Relaxed crystal structures

Cs3MnBr5 (I4/mcm), relaxed in r2SCAN+U:
{"group": "I4/mcm", "cell": {"a": 9.652, "c": 15.645}, "sites": [["Cs", "4a", 0, 0, 0.25], ["Cs", "8h", 0.1589, 0.6589, 0], ["Mn", "4b", 0, 0.5, 0.25], ["Br", "4c", 0, 0, 0], ["Br", "16l", 0.1466, 0.6466, 0.3463]]}

CsMnBr3 (Pm-3m), relaxed in r2SCAN+U:
{"group": "Pm-3m", "cell": {"a": 5.423}, "sites": [["Cs", "1b", 0.5, 0.5, 0.5], ["Mn", "1a", 0, 0, 0], ["Br", "3d", 0.5, 0, 0]]}

Cs4Mn3Br12 (R-3m), relaxed in r2SCAN+U:
{"group": "R-3m", "cell": {"a": 7.575, "c": 38.814}, "sites": [["Cs", "6c", 0, 0, 0.378], ["Cs", "6c", 0, 0, 0.2044], ["Mn", "3a", 0, 0, 0], ["Mn", "6c", 0, 0, 0.0871], ["Br", "18h", 0.8399, 0.1601, 0.0428], ["Br", "18h", 0.162, 0.838, 0.1223]]}

Cs2Mn3Br8 (P-3m1), relaxed in r2SCAN+U:
{"group": "P-3m1", "cell": {"a": 7.748, "c": 10.138}, "sites": [["Cs", "2d", "1/3", "2/3", 0.151], ["Mn", "1a", 0, 0, 0], ["Mn", "2d", "1/3", "2/3", 0.729], ["Br", "2d", "1/3", "2/3", 0.4932], ["Br", "6i", 0.1627, 0.8373, 0.8429]]}

MnBr2 (R3m), relaxed in r2SCAN+U:
{"group": "R3m", "cell": {"a": 7.945, "c": 18.701}, "sites": [["Mn", "9b", 0.5117, 0.4883, 0], ["Mn", "3a", 0, 0, 0.1056], ["Br", "9b", 0.1816, 0.8184, 0.0882], ["Br", "9b", 0.8338, 0.1662, 0.9299], ["Br", "3a", 0, 0, 0.253], ["Br", "3a", 0, 0, 0.7562]]}

MnBr2 (P-1), relaxed in r2SCAN+U:
{"group": "P-1", "cell": {"a": 6.82, "b": 7.997, "c": 10.325, "alpha": 78.86, "beta": 70.08, "gamma": 90}, "sites": [["Mn", "2i", 0.0002, 0.0818, 0.1681], ["Mn", "2i", 0.0005, 0.5843, 0.1682], ["Mn", "2i", 0.3442, 0.7743, 0.4041], ["Br", "2i", 0.2282, 0.8742, 0.0044], ["Br", "2i", 0.2258, 0.3738, 0.0035], ["Br", "2i", 0.7497, 0.7929, 0.3303], ["Br", "2i", 0.746, 0.2933, 0.3266], ["Br", "2i", 0.2379, 0.0596, 0.3225], ["Br", "2i", 0.2379, 0.5295, 0.3226]]}

MnBr2 (C2/m), relaxed in r2SCAN+U:
{"group": "C2/m", "cell": {"a": 19.922, "b": 3.928, "c": 6.307, "beta": 90.14}, "sites": [["Mn", "2a", 0, 0, 0], ["Mn", "4i", 0.3356, 0, 0.4985], ["Br", "4i", 0.1116, 0, 0.265], ["Br", "4i", 0.4459, 0, 0.2314], ["Br", "4i", 0.7791, 0, 0.2652]]}

MnBr2 (C2/m), relaxed in r2SCAN+U:
{"group": "C2/m", "cell": {"a": 33.394, "b": 3.914, "c": 6.366, "beta": 90.02}, "sites": [["Mn", "2a", 0, 0, 0], ["Mn", "4i", 0.1996, 0, 0.4978], ["Mn", "4i", 0.402, 0, 0.5001], ["Br", "4i", 0.066, 0, 0.2677], ["Br", "4i", 0.2671, 0, 0.264], ["Br", "4i", 0.4674, 0, 0.2289], ["Br", "4i", 0.6659, 0, 0.2636], ["Br", "4i", 0.8682, 0, 0.2667]]}
